Relaxed structures from a DFT study of these cases:
- the reaction Cu(OCH3)* + Cl* + CH3OH(g) → Cu(OCH3)2* + HCl(g) at a top Cu atom (originally bonded to 4 Cl) on CuCl2(001)
- the reaction Cu(OCH3)2* → Cu vacancy + Cu(OCH3)2(g) at a top Cu atom (originally bonded to 4 Cl) on CuCl2(001)
- the reaction Cu* + 2 Cl* → Cu vacancy + CuCl2(g) at a top Cu atom (originally bonded to 4 Cl) on CuCl2(001)
- the reaction Cu* + 2 Cl* + 2 CH3OH(g) → Cu vacancy + Cu(OCH3)2(g) + 2 HCl(g) at a top Cu atom (originally bonded to 4 Cl) on CuCl2(001)
- the etch reaction CuCl2(s) + 2 CH3OH(g) → Cu(OCH3)2(g) + 2 HCl(g) of bulk CuCl2 (C2/m)
- a top Cu atom (originally bonded to 4 Cl) carrying 1 OCH3 (the surface has 1 Cl fewer) on CuCl2(001)
- a top Cu atom (originally bonded to 4 Cl) carrying 2 OCH3 (the surface has 2 Cl fewer) on CuCl2(001)

They can include metastable forms and reference structures, such as a clean host or a free molecule. Learned potentials proposed many of the starting structures, and made any amorphous part.

A slab (2 C, 58 Cl, 30 Cu, 6 H and 2 O atoms, net moment 30 μB), relaxed in r2SCAN+rVV10 with the first 30 atoms held:
98
Lattice="13.0369 0 0 -2.5868 12.7777 0 0 0 27.5" pbc="T T F"
Cl 9.778 0.508 6
Cl 6.129 1.36 6
Cl 2.48 2.212 6.001
Cl 11.868 3.064 6
Cl 8.219 3.916 6
Cl 4.57 4.767 6.001
Cl 0.921 5.619 6
Cl 10.309 6.471 6
Cl 6.66 7.323 6.001
Cl 3.011 8.175 6
Cl -0.638 9.027 6
Cl 8.75 9.879 6
Cl 5.101 10.73 6
Cl 1.452 11.582 6
Cl -2.197 12.434 6.001
Cu 4.473 0.582 7.36
Cu 0.824 1.434 7.36
Cu 10.212 2.286 7.36
Cu 6.563 3.138 7.36
Cu 2.914 3.989 7.36
Cu -0.735 4.841 7.36
Cu 8.653 5.693 7.36
Cu 5.004 6.545 7.36
Cu 1.355 7.397 7.36
Cu 10.743 8.249 7.36
Cu 7.094 9.1 7.36
Cu 3.445 9.952 7.36
Cu -0.204 10.804 7.36
Cu 9.184 11.656 7.36
Cu 5.535 12.508 7.36
Cl 12.212 0.65 8.726
Cl 8.561 1.504 8.725
Cl 4.908 2.364 8.726
Cl 1.269 3.204 8.73
Cl 10.651 4.059 8.725
Cl 7.019 4.897 8.707
Cl 3.311 5.786 8.687
Cl -0.301 6.616 8.724
Cl 9.083 7.469 8.726
Cl 5.412 8.355 8.687
Cl 1.793 9.172 8.725
Cl -1.854 10.019 8.725
Cl 7.538 10.869 8.73
Cl 3.881 11.73 8.723
Cl 0.238 12.578 8.725
H 5.24 5.203 10.778
H 6.367 6.58 10.778
H 4.612 6.867 10.858
C 5.422 6.204 11.171
Cl 10.571 1.993 11.844
Cl 4.848 0.302 11.891
Cl 1.212 1.172 11.898
Cl 6.866 2.921 11.923
Cl -0.361 4.538 11.858
Cl 8.926 5.439 11.922
Cl 1.782 7.053 11.866
Cl 11.092 7.937 11.892
Cl 3.866 9.602 11.868
Cl 0.159 10.507 11.859
Cl 9.517 11.328 11.899
Cl 5.907 12.201 11.856
Cl 3.361 3.771 12.008
Cl 7.397 8.707 12.008
O 5.495 6.144 12.593
Cu 12.575 0.354 13.231
Cu 8.931 1.204 13.217
Cu 11.018 3.755 13.217
Cu 0.11 6.294 13.226
Cu -1.492 9.729 13.219
Cu 4.281 11.393 13.225
Cu 0.595 12.28 13.218
Cu 5.253 2.081 13.284
Cu 1.665 2.957 13.287
Cu 7.246 4.713 13.297
Cu 9.428 7.187 13.284
Cu 2.312 8.744 13.299
Cu 7.858 10.529 13.287
Cu 3.832 5.574 13.438
Cu 5.723 7.889 13.437
O 4.048 7.327 14.308
Cl 7.275 0.414 14.571
Cl 3.619 1.25 14.624
Cl -0.022 2.143 14.591
Cl 9.382 2.965 14.584
Cl 11.465 5.534 14.57
Cl 0.571 8.05 14.599
Cl 9.918 8.953 14.624
Cl 2.649 10.591 14.595
Cl -1.048 11.495 14.586
Cl 8.321 12.345 14.59
Cl 5.721 3.798 14.741
Cl 2.079 4.744 14.671
Cl 7.838 6.388 14.742
Cl 6.188 9.771 14.673
C 4.031 7.343 15.741
H 4.827 6.711 16.147
H 3.064 6.976 16.091
H 4.171 8.369 16.088

A slab (2 C, 58 Cl, 30 Cu, 6 H and 2 O atoms, net moment 30 μB), relaxed in r2SCAN+rVV10 with the first 30 atoms held:
98
Lattice="13.0369 0 0 -2.5868 12.7777 0 0 0 27.5" pbc="T T F"
Cl 9.778 0.508 6
Cl 6.129 1.36 6
Cl 2.48 2.212 6.001
Cl 11.868 3.064 6
Cl 8.219 3.916 6
Cl 4.57 4.767 6.001
Cl 0.921 5.619 6
Cl 10.309 6.471 6
Cl 6.66 7.323 6.001
Cl 3.011 8.175 6
Cl -0.638 9.027 6
Cl 8.75 9.879 6
Cl 5.101 10.73 6
Cl 1.452 11.582 6
Cl -2.197 12.434 6.001
Cu 4.473 0.582 7.36
Cu 0.824 1.434 7.36
Cu 10.212 2.286 7.36
Cu 6.563 3.138 7.36
Cu 2.914 3.989 7.36
Cu -0.735 4.841 7.36
Cu 8.653 5.693 7.36
Cu 5.004 6.545 7.36
Cu 1.355 7.397 7.36
Cu 10.743 8.249 7.36
Cu 7.094 9.1 7.36
Cu 3.445 9.952 7.36
Cu -0.204 10.804 7.36
Cu 9.184 11.656 7.36
Cu 5.535 12.508 7.36
Cl 12.213 0.649 8.726
Cl 8.566 1.499 8.727
Cl 4.908 2.366 8.726
Cl 1.27 3.205 8.727
Cl 10.656 4.054 8.728
Cl 7.038 4.882 8.713
Cl 3.312 5.794 8.693
Cl -0.304 6.618 8.721
Cl 9.08 7.468 8.726
Cl 5.402 8.355 8.691
Cl 1.784 9.178 8.717
Cl -1.857 10.021 8.722
Cl 7.536 10.868 8.727
Cl 3.879 11.734 8.72
Cl 0.235 12.58 8.722
H 5.082 5.317 10.585
H 6.189 6.71 10.565
C 5.694 5.977 11.201
H 6.471 5.367 11.673
Cl 4.835 0.295 11.835
Cl 1.653 7.138 11.806
Cl 11.091 7.944 11.835
Cl 3.753 9.704 11.804
Cl 0.125 10.53 11.82
Cl 1.217 1.163 11.863
Cl 10.626 1.941 11.871
Cl 7.044 2.727 11.899
Cl 3.354 3.786 11.926
Cl -0.319 4.513 11.856
Cl 9.15 5.294 11.902
Cl 7.373 8.701 11.926
Cl 9.522 11.315 11.862
Cl 5.932 12.159 11.855
O 4.885 6.635 12.136
Cu 12.59 0.333 13.208
Cu 8.971 1.145 13.23
Cu 5.268 2.075 13.183
Cu 1.677 2.961 13.233
Cu 11.078 3.721 13.231
Cu 0.069 6.316 13.204
Cu 9.433 7.165 13.184
Cu -1.508 9.732 13.184
Cu 7.85 10.509 13.232
Cu 4.243 11.421 13.203
Cu 0.583 12.289 13.184
Cu 7.561 4.448 13.332
Cu 3.665 5.709 13.258
Cu 5.549 8.016 13.256
Cu 2.255 8.788 13.268
O 3.923 7.423 14.234
Cl 5.742 3.846 14.547
Cl 7.792 6.349 14.547
Cl 7.304 0.388 14.585
Cl 3.634 1.28 14.557
Cl 0.011 2.124 14.57
Cl 9.408 2.937 14.602
Cl 2.097 4.75 14.614
Cl 11.49 5.505 14.587
Cl 0.519 8.08 14.578
Cl 9.887 8.925 14.557
Cl 6.179 9.742 14.612
Cl 2.603 10.63 14.578
Cl -1.058 11.497 14.56
Cl 8.339 12.309 14.57
C 3.962 7.391 15.663
H 4.764 6.737 16.016
H 3.006 7.025 16.041
H 4.129 8.402 16.041

A slab (2 C, 58 Cl, 30 Cu, 6 H and 2 O atoms, net moment 30 μB), relaxed in r2SCAN+rVV10 with the first 30 atoms held:
98
Lattice="13.0369 0 0 -2.5868 12.7777 0 0 0 27.5" pbc="T T F"
Cl 9.778 0.508 6
Cl 6.129 1.36 6
Cl 2.48 2.212 6.001
Cl 11.868 3.064 6
Cl 8.219 3.916 6
Cl 4.57 4.767 6.001
Cl 0.921 5.619 6
Cl 10.309 6.471 6
Cl 6.66 7.323 6.001
Cl 3.011 8.175 6
Cl -0.638 9.027 6
Cl 8.75 9.879 6
Cl 5.101 10.73 6
Cl 1.452 11.582 6
Cl -2.197 12.434 6.001
Cu 4.473 0.582 7.36
Cu 0.824 1.434 7.36
Cu 10.212 2.286 7.36
Cu 6.563 3.138 7.36
Cu 2.914 3.989 7.36
Cu -0.735 4.841 7.36
Cu 8.653 5.693 7.36
Cu 5.004 6.545 7.36
Cu 1.355 7.397 7.36
Cu 10.743 8.249 7.36
Cu 7.094 9.1 7.36
Cu 3.445 9.952 7.36
Cu -0.204 10.804 7.36
Cu 9.184 11.656 7.36
Cu 5.535 12.508 7.36
Cl 12.215 0.646 8.73
Cl 8.56 1.506 8.724
Cl 4.915 2.355 8.724
Cl 1.266 3.205 8.726
Cl 10.651 4.058 8.726
Cl 7 4.918 8.725
Cl 3.358 5.76 8.727
Cl -0.297 6.615 8.725
Cl 9.105 7.456 8.71
Cl 5.403 8.341 8.688
Cl 1.79 9.172 8.723
Cl -1.863 10.024 8.726
Cl 7.506 10.907 8.691
Cl 3.884 11.726 8.726
Cl 0.236 12.575 8.724
H 7.312 7.796 10.795
H 8.446 9.161 10.853
H 6.69 9.46 10.891
C 7.487 8.787 11.214
Cl 4.849 0.259 11.845
Cl -0.372 4.533 11.826
Cl 1.746 7.073 11.813
Cl 1.173 1.102 11.887
Cl 10.593 1.959 11.863
Cl 6.94 2.842 11.866
Cl 3.315 3.729 11.866
Cl 8.97 5.462 11.908
Cl 5.491 6.28 11.872
Cl 11.022 7.974 11.915
Cl 3.9 9.608 11.857
Cl 0.139 10.48 11.876
Cl 5.953 12.154 11.89
Cl 9.487 11.249 12.016
O 7.518 8.692 12.638
Cu 8.951 1.173 13.231
Cu 5.263 2.057 13.192
Cu 1.658 2.922 13.21
Cu 11.036 3.744 13.213
Cu 3.766 5.592 13.181
Cu 0.109 6.28 13.202
Cu 2.307 8.754 13.248
Cu 4.294 11.383 13.235
Cu 0.598 12.266 13.203
Cu 12.559 0.311 13.281
Cu 7.345 4.617 13.253
Cu 9.346 7.241 13.292
Cu -1.506 9.725 13.268
Cu 5.834 7.979 13.406
Cu 7.893 10.398 13.518
O 4.152 7.261 14.154
Cl 7.272 0.414 14.57
Cl 3.626 1.265 14.561
Cl -0.005 2.138 14.575
Cl 9.375 2.968 14.57
Cl 5.692 3.822 14.589
Cl 2.113 4.733 14.55
Cl 11.489 5.514 14.567
Cl 0.601 8.029 14.575
Cl 2.646 10.573 14.579
Cl -1.015 11.485 14.617
Cl 7.792 6.327 14.714
Cl 9.952 8.916 14.73
Cl 8.33 12.327 14.679
Cl 6.126 9.769 14.826
C 4.1 7.195 15.586
H 3.12 6.829 15.896
H 4.876 6.53 15.975
H 4.246 8.198 15.991

A slab (2 C, 58 Cl, 30 Cu, 6 H and 2 O atoms, net moment 30 μB), relaxed in r2SCAN+rVV10 with the first 30 atoms held:
98
Lattice="13.0369 0 0 -2.5868 12.7777 0 0 0 27.5" pbc="T T F"
Cl 9.778 0.508 6
Cl 6.129 1.36 6
Cl 2.48 2.212 6.001
Cl 11.868 3.064 6
Cl 8.219 3.916 6
Cl 4.57 4.767 6.001
Cl 0.921 5.619 6
Cl 10.309 6.471 6
Cl 6.66 7.323 6.001
Cl 3.011 8.175 6
Cl -0.638 9.027 6
Cl 8.75 9.879 6
Cl 5.101 10.73 6
Cl 1.452 11.582 6
Cl -2.197 12.434 6.001
Cu 4.473 0.582 7.36
Cu 0.824 1.434 7.36
Cu 10.212 2.286 7.36
Cu 6.563 3.138 7.36
Cu 2.914 3.989 7.36
Cu -0.735 4.841 7.36
Cu 8.653 5.693 7.36
Cu 5.004 6.545 7.36
Cu 1.355 7.397 7.36
Cu 10.743 8.249 7.36
Cu 7.094 9.1 7.36
Cu 3.445 9.952 7.36
Cu -0.204 10.804 7.36
Cu 9.184 11.656 7.36
Cu 5.535 12.508 7.36
Cl 12.214 0.646 8.73
Cl 8.56 1.506 8.724
Cl 4.914 2.355 8.724
Cl 1.265 3.205 8.725
Cl 10.65 4.059 8.725
Cl 6.999 4.918 8.725
Cl 3.358 5.76 8.727
Cl -0.297 6.616 8.724
Cl 9.104 7.456 8.71
Cl 5.403 8.342 8.688
Cl 1.79 9.173 8.723
Cl -1.864 10.024 8.726
Cl 7.506 10.907 8.691
Cl 3.884 11.727 8.726
Cl 0.236 12.575 8.724
H 7.308 7.798 10.792
H 8.447 9.159 10.852
H 6.693 9.465 10.891
C 7.487 8.788 11.213
Cl 4.846 0.26 11.845
Cl -0.373 4.532 11.826
Cl 1.747 7.071 11.811
Cl 1.171 1.103 11.888
Cl 10.593 1.959 11.86
Cl 6.939 2.843 11.862
Cl 3.313 3.727 11.864
Cl 8.971 5.462 11.907
Cl 5.492 6.279 11.869
Cl 11.02 7.974 11.915
Cl 3.898 9.61 11.858
Cl 0.141 10.479 11.871
Cl 5.952 12.154 11.889
Cl 9.488 11.249 12.012
O 7.518 8.691 12.636
Cu 8.949 1.174 13.229
Cu 5.263 2.059 13.189
Cu 1.658 2.922 13.209
Cu 11.033 3.742 13.211
Cu 3.765 5.593 13.178
Cu 0.109 6.28 13.2
Cu 2.304 8.754 13.245
Cu 4.295 11.384 13.235
Cu 0.596 12.264 13.2
Cu 12.557 0.31 13.281
Cu 7.344 4.617 13.251
Cu 9.344 7.241 13.29
Cu -1.506 9.727 13.266
Cu 5.835 7.976 13.405
Cu 7.895 10.398 13.517
O 4.153 7.259 14.152
Cl 2.113 4.733 14.549
Cl 7.268 0.415 14.569
Cl 3.627 1.265 14.556
Cl -0.006 2.139 14.574
Cl 9.373 2.969 14.57
Cl 5.692 3.82 14.587
Cl 11.488 5.513 14.564
Cl 0.598 8.029 14.573
Cl 2.646 10.572 14.576
Cl -1.016 11.486 14.617
Cl 7.79 6.328 14.713
Cl 9.952 8.915 14.727
Cl 8.327 12.327 14.68
Cl 6.124 9.771 14.821
C 4.096 7.186 15.584
H 3.098 6.869 15.889
H 4.837 6.479 15.969
H 4.294 8.177 15.996

A molecule (2 C, 1 Cu, 6 H and 2 O atoms, net moment 1 μB), relaxed in r2SCAN+rVV10:
11
pbc="F F F"
Cu -0.042 0.612 0.575
O -0.252 1.849 -0.613
C -0.302 1.68 -2.002
H -1.221 2.137 -2.387
H -0.267 0.635 -2.327
H 0.54 2.215 -2.46
O 0.16 -0.481 1.898
C 0.315 -1.871 1.823
H 1.204 -2.164 2.395
H -0.547 -2.356 2.296
H 0.412 -2.255 0.802
